Relaxed structures: I4/mmm Ba2SnO4(001) on F-43m GaP(110)

6 cells of Ba2SnO4(001) on 5 of GaP(110), with [2-10] along [1-11]; the film is strained by +3.7% and −2.2% in the plane and −0.2% along its normal. The learned potential PET-MAD placed the film on the substrate, for up to three pairs of terminations. DFT then relaxed up to 6 Å on each side of the interface, with the rest of the substrate held and the rest of the film rigid, and the same atoms of each slab alone.

The interface (36 Ba, 50 Ga, 72 O, 50 P and 18 Sn atoms), relaxed in r2SCAN+rVV10:
226
Lattice="-7.6854 5.4344 0 -3.8427 -10.8689 0 0 0 51.2" pbc="T T F"
P -3.849 -9.667 6.62
P -7.692 -4.232 6.62
P -3.849 -4.232 6.62
P -7.692 1.202 6.62
P -3.849 1.202 6.62
Ga -5.77 -8.53 7.22
Ga -9.613 -3.096 7.22
Ga -5.77 -3.096 7.22
Ga -1.927 -3.096 7.22
Ga -5.77 2.338 7.22
Ga -7.686 -5.433 8.67
Ga -3.843 -5.433 8.67
Ga -7.686 0.001 8.67
Ga -3.843 0.001 8.67
Ga 0 0.001 8.67
P -5.766 -6.791 8.756
P -9.609 -1.357 8.756
P -5.766 -1.357 8.756
P -1.924 -1.357 8.756
P -5.766 4.078 8.756
P -3.843 -9.533 10.647
P -7.686 -4.099 10.647
P -3.843 -4.099 10.647
P -7.686 1.336 10.647
P -3.843 1.336 10.647
Ga -5.763 -8.165 10.684
Ga -9.606 -2.731 10.684
Ga -5.763 -2.731 10.684
Ga -1.92 -2.731 10.684
Ga -5.763 2.704 10.684
P -5.764 -6.793 12.583
Ga -7.685 -5.434 12.583
Ga -3.843 -5.434 12.583
P -9.607 -1.359 12.583
P -5.764 -1.359 12.583
P -1.921 -1.359 12.583
Ga -7.685 0 12.583
Ga -3.843 0 12.583
Ga 0 0 12.583
P -5.764 4.076 12.583
P -3.843 -9.51 14.504
Ga -5.764 -8.152 14.504
P -7.685 -4.076 14.504
P -3.843 -4.076 14.504
Ga -9.607 -2.717 14.504
Ga -5.764 -2.717 14.504
Ga -1.921 -2.717 14.504
P -7.685 1.359 14.504
P -3.843 1.359 14.504
Ga -5.764 2.717 14.504
P -5.764 -6.793 16.426
Ga -7.685 -5.434 16.426
Ga -3.843 -5.434 16.426
P -9.607 -1.359 16.426
P -5.764 -1.359 16.426
P -1.921 -1.359 16.426
Ga -7.685 0 16.426
Ga -3.843 0 16.426
Ga 0 0 16.426
P -5.764 4.076 16.426
P -3.843 -9.51 18.347
Ga -5.764 -8.152 18.347
P -7.685 -4.076 18.347
P -3.843 -4.076 18.347
Ga -9.607 -2.717 18.347
Ga -5.764 -2.717 18.347
Ga -1.921 -2.717 18.347
P -7.685 1.359 18.347
P -3.843 1.359 18.347
Ga -5.764 2.717 18.347
Ga -7.684 -5.452 20.249
Ga -3.851 -5.46 20.24
Ga -7.697 -0.021 20.23
Ga -3.837 -10.841 20.312
P -5.767 -6.824 20.293
P -9.612 -1.392 20.297
P -5.763 -1.364 20.273
P -1.909 -1.354 20.262
Ga -3.831 -0.002 20.252
P -5.769 4.075 20.266
P -3.847 -4.037 22.139
P -7.685 1.404 22.122
P -7.695 -4.087 22.192
Ga -5.795 -2.715 22.219
Ga -1.924 -2.678 22.213
P -3.838 1.377 22.185
Ga -5.757 2.752 22.221
P -3.837 -9.571 22.309
Ga -5.706 -8.164 22.267
Ga -9.64 -2.75 22.263
Ga -7.687 -0.344 23.594
Ga -7.694 -5.842 23.719
Ga -3.83 -5.751 23.671
Ga -3.873 -0.41 23.661
P -1.947 -1.494 24.213
P -5.764 3.892 24.241
P -5.724 -6.905 24.311
P -5.817 -1.512 24.283
P -9.595 -1.446 24.268
Ga -0.03 -0.06 24.326
O -3.908 -10.18 25.958
Ba -3.791 -7.856 27.139
Ba -4.212 1.322 27.247
O -6.964 -6.789 27.308
Ba -9.611 -5.961 27.314
O -2.984 -5.089 27.264
Ba -5.897 -4.214 27.322
Ba -2.095 -2.568 27.316
O -4.979 -1.42 27.345
O -6.792 1.963 27.318
O -8.59 -3.381 27.372
Ba -7.758 -0.675 27.356
O -5.813 -8.82 28.972
O -7.857 3.994 29.078
O -2.904 -0.568 29.173
Sn -6.804 -6.961 29.285
O -4.907 -6.039 29.308
Sn -3.001 -5.152 29.288
O -10.733 -4.24 29.256
O -3.951 -3.316 29.312
O -9.686 -1.511 29.291
Sn -4.898 -1.484 29.337
O -8.768 1.213 29.341
Sn -6.862 2.132 29.312
O -4.912 3 29.347
Sn -8.72 -3.328 29.366
O -6.809 -2.406 29.442
O -7.77 -5.141 29.543
O -5.876 0.322 29.487
Sn -1.069 0.322 29.457
Ba -3.919 -7.807 31.235
Ba -9.684 -6.046 31.249
Ba -5.813 -4.235 31.238
Ba -2.059 -2.448 31.246
Ba -7.827 -0.585 31.244
Ba -3.965 1.216 31.247
O -6.717 -7.121 31.338
O -2.997 -5.144 31.368
O -8.865 -3.287 31.409
O -4.755 -1.502 31.389
O -1.099 0.328 31.446
O -6.931 2.267 31.362
O -3.945 -7.846 33.873
O -9.709 -6.035 33.873
O -5.866 -4.223 33.873
O -2.023 -2.412 33.873
O -7.787 -0.601 33.873
O -3.945 1.211 33.873
Ba -6.825 -6.94 34
Ba -2.982 -5.129 34
Ba -8.747 -3.317 34
Ba -4.904 -1.506 34
Ba -1.061 0.306 34
Ba -6.825 2.117 34
O -5.866 -8.752 35.938
Sn -3.945 -7.846 35.938
Sn -9.709 -6.035 35.938
O -4.905 -6.035 35.938
O -7.787 -5.129 35.938
O -10.669 -4.223 35.938
Sn -5.866 -4.223 35.938
O -3.944 -3.318 35.938
O -6.826 -2.412 35.938
Sn -2.023 -2.412 35.938
O -9.708 -1.506 35.938
Sn -7.787 -0.6 35.938
O -2.984 -0.601 35.938
O -5.866 0.305 35.938
O -8.748 1.211 35.938
Sn -3.945 1.211 35.938
O -4.905 3.022 35.938
O -7.787 3.928 35.938
Ba -6.826 -6.94 37.876
Ba -2.983 -5.129 37.876
Ba -8.747 -3.317 37.876
Ba -4.904 -1.506 37.876
Ba -1.062 0.306 37.876
Ba -6.826 2.117 37.876
O -3.946 -7.846 38.006
O -9.71 -6.034 38.006
O -5.867 -4.223 38.006
O -2.024 -2.411 38.006
O -7.788 -0.6 38.006
O -3.946 1.212 38.006
O -6.829 -6.937 40.487
O -2.986 -5.126 40.487
O -8.75 -3.314 40.487
O -4.907 -1.503 40.487
O -1.065 0.308 40.487
O -6.829 2.12 40.487
Ba -3.947 -7.847 40.618
Ba -9.711 -6.036 40.618
Ba -5.869 -4.224 40.618
Ba -2.026 -2.413 40.618
Ba -7.79 -0.601 40.618
Ba -3.947 1.21 40.618
O -5.869 -8.754 42.542
O -7.791 -5.131 42.542
O -3.948 -3.32 42.542
O -9.712 -1.508 42.542
O -5.869 0.303 42.542
O -7.791 3.926 42.542
Sn -6.826 -6.94 42.551
O -4.906 -6.035 42.555
Sn -2.984 -5.129 42.551
O -10.67 -4.223 42.555
Sn -8.748 -3.317 42.551
O -6.827 -2.412 42.555
Sn -4.905 -1.506 42.551
O -2.985 -0.601 42.555
Sn -1.062 0.306 42.551
O -8.749 1.211 42.555
Sn -6.826 2.117 42.551
O -4.906 3.022 42.555
Ba -3.941 -7.848 44.48
Ba -9.705 -6.036 44.48
Ba -5.862 -4.225 44.48
Ba -2.02 -2.413 44.48
Ba -7.784 -0.602 44.48
Ba -3.941 1.21 44.48
O -6.833 -6.942 44.586
O -2.99 -5.13 44.586
O -8.754 -3.319 44.586
O -4.911 -1.507 44.586
O -1.069 0.304 44.586
O -6.833 2.116 44.586

The strained slab of I4/mmm Ba2SnO4(001) alone (36 Ba, 72 O and 18 Sn atoms), relaxed in r2SCAN+rVV10:
126
Lattice="-7.6854 5.4344 0 -3.8427 -10.8689 0 0 0 30.72" pbc="T T F"
O -6.828 -6.938 6.708
O -2.985 -5.127 6.708
O -8.749 -3.315 6.708
O -4.906 -1.504 6.708
O -1.064 0.308 6.708
O -6.828 2.119 6.708
Ba -3.944 -7.844 6.828
Ba -9.708 -6.032 6.828
Ba -5.865 -4.221 6.828
Ba -2.022 -2.409 6.828
Ba -7.787 -0.598 6.828
Ba -3.944 1.214 6.828
Sn -6.827 -6.938 8.741
O -4.906 -6.032 8.739
Sn -2.984 -5.127 8.741
O -10.67 -4.221 8.739
Sn -8.748 -3.315 8.741
O -6.827 -2.41 8.739
Sn -4.906 -1.504 8.741
O -2.984 -0.598 8.739
Sn -1.063 0.308 8.741
O -8.749 1.213 8.739
Sn -6.827 2.119 8.741
O -4.906 3.025 8.739
O -5.866 -8.749 8.751
O -7.788 -5.126 8.751
O -3.945 -3.315 8.751
O -9.709 -1.503 8.751
O -5.866 0.308 8.751
O -7.788 3.931 8.751
Ba -3.944 -7.844 10.683
Ba -9.709 -6.032 10.683
Ba -5.866 -4.221 10.683
Ba -2.023 -2.409 10.683
Ba -7.787 -0.598 10.683
Ba -3.944 1.214 10.683
O -6.827 -6.938 10.805
O -2.984 -5.127 10.805
O -8.748 -3.315 10.805
O -4.906 -1.504 10.805
O -1.063 0.308 10.805
O -6.827 2.119 10.805
O -3.945 -7.844 13.295
O -9.709 -6.032 13.295
O -5.866 -4.221 13.295
O -2.024 -2.409 13.295
O -7.788 -0.598 13.295
O -3.945 1.214 13.295
Ba -6.825 -6.938 13.423
Ba -2.983 -5.126 13.423
Ba -8.747 -3.315 13.423
Ba -4.904 -1.503 13.423
Ba -1.061 0.308 13.423
Ba -6.825 2.12 13.423
O -5.866 -8.75 15.361
Sn -3.945 -7.844 15.361
Sn -9.709 -6.032 15.361
O -4.905 -6.033 15.361
O -7.787 -5.127 15.361
O -10.669 -4.221 15.361
Sn -5.866 -4.221 15.361
O -3.944 -3.315 15.361
O -6.827 -2.409 15.361
Sn -2.023 -2.409 15.361
O -9.708 -1.504 15.361
Sn -7.788 -0.598 15.361
O -2.984 -0.598 15.361
O -5.866 0.308 15.361
O -8.748 1.213 15.361
Sn -3.945 1.214 15.361
O -4.905 3.025 15.361
O -7.787 3.931 15.361
Ba -6.826 -6.938 17.299
Ba -2.983 -5.126 17.299
Ba -8.747 -3.315 17.299
Ba -4.904 -1.503 17.299
Ba -1.062 0.308 17.299
Ba -6.826 2.12 17.299
O -3.946 -7.843 17.428
O -9.71 -6.032 17.428
O -5.867 -4.22 17.428
O -2.025 -2.409 17.428
O -7.789 -0.597 17.428
O -3.946 1.214 17.428
O -6.829 -6.935 19.91
O -2.986 -5.123 19.91
O -8.75 -3.312 19.91
O -4.907 -1.501 19.91
O -1.065 0.311 19.91
O -6.829 2.123 19.91
Ba -3.947 -7.845 20.041
Ba -9.712 -6.033 20.041
Ba -5.869 -4.222 20.041
Ba -2.026 -2.41 20.041
Ba -7.79 -0.599 20.041
Ba -3.947 1.213 20.041
O -5.869 -8.752 21.965
Sn -6.827 -6.938 21.974
O -4.906 -6.032 21.978
O -7.791 -5.129 21.965
Sn -2.984 -5.126 21.974
O -10.67 -4.221 21.978
Sn -8.748 -3.315 21.974
O -3.948 -3.317 21.965
O -6.828 -2.41 21.978
O -9.712 -1.506 21.965
Sn -4.905 -1.503 21.974
O -2.985 -0.598 21.978
O -5.869 0.306 21.965
Sn -1.062 0.308 21.974
O -8.749 1.213 21.978
Sn -6.827 2.12 21.974
O -4.906 3.025 21.978
O -7.791 3.929 21.965
Ba -3.941 -7.845 23.902
Ba -9.705 -6.034 23.902
Ba -5.863 -4.222 23.902
Ba -2.02 -2.411 23.902
Ba -7.784 -0.599 23.902
Ba -3.941 1.212 23.902
O -6.833 -6.939 24.008
O -2.99 -5.128 24.008
O -8.754 -3.316 24.008
O -4.912 -1.505 24.008
O -1.069 0.307 24.008
O -6.833 2.118 24.008
